Relaxed crystal structures

TeSe2O6 (P-3), relaxed in r2SCAN+rVV10:
{"group": "P-3", "cell": {"a": 5.14, "c": 5.974}, "sites": [["Te", "1a", 0, 0, 0], ["Se", "2d", "1/3", "2/3", 0.3396], ["O", "6g", 0.3098, 0.3543, 0.2177]]}

Po(SeO3)2 (P-3), relaxed in r2SCAN+rVV10:
{"group": "P-3", "cell": {"a": 5.209, "c": 6.013}, "sites": [["Po", "1a", 0, 0, 0], ["Se", "2d", "1/3", "2/3", 0.3447], ["O", "6g", 0.316, 0.3623, 0.2229]]}

BaSeO3 (P21/m), relaxed in r2SCAN+rVV10:
{"group": "P2_1/m", "cell": {"a": 4.683, "b": 5.62, "c": 7.039, "beta": 112.83}, "sites": [["Ba", "2e", 0.3664, 0.25, 0.7082], ["Se", "2e", 0.0915, 0.25, 0.1598], ["O", "2e", 0.4282, 0.25, 0.1207], ["O", "4f", 0.1444, 0.0156, 0.3226]]}

ZnSeO3 (R-3), relaxed in r2SCAN+rVV10:
{"group": "R-3", "cell": {"a": 4.977, "c": 18.194}, "sites": [["Zn", "6c", 0, 0, 0.334], ["Se", "6c", 0, 0, 0.1044], ["O", "18f", 0.3147, 0.0008, 0.0654]]}

CdSeO3 (R-3), relaxed in r2SCAN+rVV10:
{"group": "R-3", "cell": {"a": 5.32, "c": 17.972}, "sites": [["Cd", "6c", 0, 0, 0.3364], ["Se", "6c", 0, 0, 0.1116], ["O", "18f", 0.2963, 0.0057, 0.072]]}
